Relaxed crystal structures

MnFeBO4 (Pnma), relaxed in r2SCAN+U:
{"group": "Pnma", "cell": {"a": 10.277, "b": 5.995, "c": 4.483}, "sites": [["Fe", "4a", 0, 0, 0], ["Mn", "4c", 0.2798, 0.25, 0.9768], ["B", "4c", 0.089, 0.25, 0.4128], ["O", "4c", 0.0839, 0.25, 0.7335], ["O", "4c", 0.4504, 0.25, 0.2322], ["O", "8d", 0.1511, 0.0503, 0.2767]]}

MnVBO4 (Pnma), relaxed in r2SCAN+U:
{"group": "Pnma", "cell": {"a": 10.279, "b": 6.006, "c": 4.483}, "sites": [["V", "4a", 0, 0, 0], ["Mn", "4c", 0.2784, 0.25, 0.9764], ["B", "4c", 0.0839, 0.25, 0.4144], ["O", "4c", 0.0789, 0.25, 0.7395], ["O", "4c", 0.4497, 0.25, 0.2236], ["O", "8d", 0.1476, 0.0507, 0.2789]]}

CuMnSiO4 (Pnma), relaxed in r2SCAN+U:
{"group": "Pnma", "cell": {"a": 10.963, "b": 5.945, "c": 4.816}, "sites": [["Cu", "4a", 0, 0, 0], ["Mn", "4c", 0.281, 0.25, 1.0399], ["Si", "4c", 0.0967, 0.25, 0.4451], ["O", "4c", 0.0782, 0.25, 0.7818], ["O", "4c", 0.4636, 0.25, 0.2287], ["O", "8d", 0.171, 0.0352, 0.3251]]}

MnVSiO4 (Pnma), relaxed in r2SCAN+U:
{"group": "Pnma", "cell": {"a": 10.41, "b": 6.219, "c": 4.891}, "sites": [["Mn", "4a", 0, 0, 0], ["V", "4c", 0.2736, 0.25, 0.993], ["Si", "4c", 0.0979, 0.25, 0.4293], ["O", "4c", 0.0956, 0.25, 0.7601], ["O", "4c", 0.452, 0.25, 0.2046], ["O", "8d", 0.1667, 0.0407, 0.285]]}

MnVSiO4 (Pnma), relaxed in r2SCAN+U:
{"group": "Pnma", "cell": {"a": 10.605, "b": 6.16, "c": 4.872}, "sites": [["V", "4a", 0, 0, 0], ["Mn", "4c", 0.2793, 0.25, 0.9847], ["Si", "4c", 0.0936, 0.25, 0.4261], ["O", "4c", 0.0928, 0.25, 0.7584], ["O", "4c", 0.451, 0.25, 0.2122], ["O", "8d", 0.1597, 0.0386, 0.2809]]}

MnCrBO4 (Pnma), relaxed in r2SCAN+U:
{"group": "Pnma", "cell": {"a": 10.322, "b": 5.965, "c": 4.42}, "sites": [["Cr", "4a", 0, 0, 0], ["Mn", "4c", 0.2786, 0.25, 0.9785], ["B", "4c", 0.0859, 0.25, 0.4142], ["O", "4c", 0.0784, 0.25, 0.7416], ["O", "4c", 0.4506, 0.25, 0.2387], ["O", "8d", 0.1478, 0.0492, 0.2804]]}

BeMnFeO4 (Pnma), relaxed in r2SCAN+U:
{"group": "Pnma", "cell": {"a": 10.156, "b": 5.652, "c": 4.616}, "sites": [["Mn", "4a", 0, 0, 0], ["Fe", "4c", 0.2753, 0.25, 0.0149], ["Be", "4c", 0.0995, 0.25, 0.4402], ["O", "4c", 0.0866, 0.25, 0.7865], ["O", "4c", 0.4477, 0.25, 0.2376], ["O", "8d", 0.1694, 0.024, 0.2898]]}

MnCrSiO4 (Pnma), relaxed in r2SCAN+U:
{"group": "Pnma", "cell": {"a": 10.153, "b": 6.456, "c": 4.859}, "sites": [["Mn", "4a", 0, 0, 0], ["Cr", "4c", 0.2866, 0.25, 0.9558], ["Si", "4c", 0.0994, 0.25, 0.4305], ["O", "4c", 0.1015, 0.25, 0.7662], ["O", "4c", 0.4478, 0.25, 0.1977], ["O", "8d", 0.1643, 0.0442, 0.2923]]}

MnFeBO4 (Pnma), relaxed in r2SCAN+U:
{"group": "Pnma", "cell": {"a": 9.857, "b": 5.893, "c": 4.601}, "sites": [["Mn", "4a", 0, 0, 0], ["Fe", "4c", 0.2814, 0.25, 0.997], ["B", "4c", 0.103, 0.25, 0.4363], ["O", "4c", 0.1069, 0.25, 0.7466], ["O", "4c", 0.4587, 0.25, 0.1814], ["O", "8d", 0.1718, 0.0505, 0.2937]]}

MnVBO4 (Pnma), relaxed in r2SCAN+U:
{"group": "Pnma", "cell": {"a": 10.08, "b": 5.769, "c": 4.593}, "sites": [["Mn", "4a", 0, 0, 0], ["V", "4c", 0.2793, 0.25, 0.9924], ["B", "4c", 0.1015, 0.25, 0.4397], ["O", "4c", 0.1069, 0.25, 0.7492], ["O", "4c", 0.4648, 0.25, 0.1776], ["O", "8d", 0.1746, 0.0473, 0.2967]]}

MnCrBO4 (Pnma), relaxed in r2SCAN+U:
{"group": "Pnma", "cell": {"a": 9.82, "b": 5.817, "c": 4.582}, "sites": [["Mn", "4a", 0, 0, 0], ["Cr", "4c", 0.2759, 0.25, 0.9966], ["B", "4c", 0.1028, 0.25, 0.4365], ["O", "4c", 0.109, 0.25, 0.748], ["O", "4c", 0.459, 0.25, 0.1757], ["O", "8d", 0.1739, 0.0489, 0.2882]]}

Mn2BO4 (Pnma), relaxed in r2SCANh:
{"group": "Pnma", "cell": {"a": 10.116, "b": 6.03, "c": 4.491}, "sites": [["Mn", "4a", 0, 0, 0], ["Mn", "4c", 0.281, 0.25, 0.9513], ["B", "4c", 0.0912, 0.25, 0.3961], ["O", "4c", 0.0913, 0.25, 0.7058], ["O", "4c", 0.4491, 0.25, 0.2536], ["O", "8d", 0.1496, 0.0494, 0.2513]]}

MnFeSiO4 (Pnma), relaxed in r2SCAN:
{"group": "Pnma", "cell": {"a": 10.367, "b": 6.171, "c": 4.868}, "sites": [["Mn", "4a", 0, 0, 0], ["Fe", "4c", 0.2819, 0.25, 0.9797], ["Si", "4c", 0.1006, 0.25, 0.4315], ["O", "4c", 0.0949, 0.25, 0.7637], ["O", "4c", 0.4542, 0.25, 0.2065], ["O", "8d", 0.1691, 0.0373, 0.2914]]}

MnCrBO4 (Pnma), relaxed in HSE06:
{"group": "Pnma", "cell": {"a": 9.793, "b": 5.798, "c": 4.567}, "sites": [["Mn", "4a", 0, 0, 0], ["Cr", "4c", 0.2756, 0.25, 0.9976], ["B", "4c", 0.1028, 0.25, 0.4358], ["O", "4c", 0.1094, 0.25, 0.7484], ["O", "4c", 0.459, 0.25, 0.1756], ["O", "8d", 0.1739, 0.049, 0.2882]]}
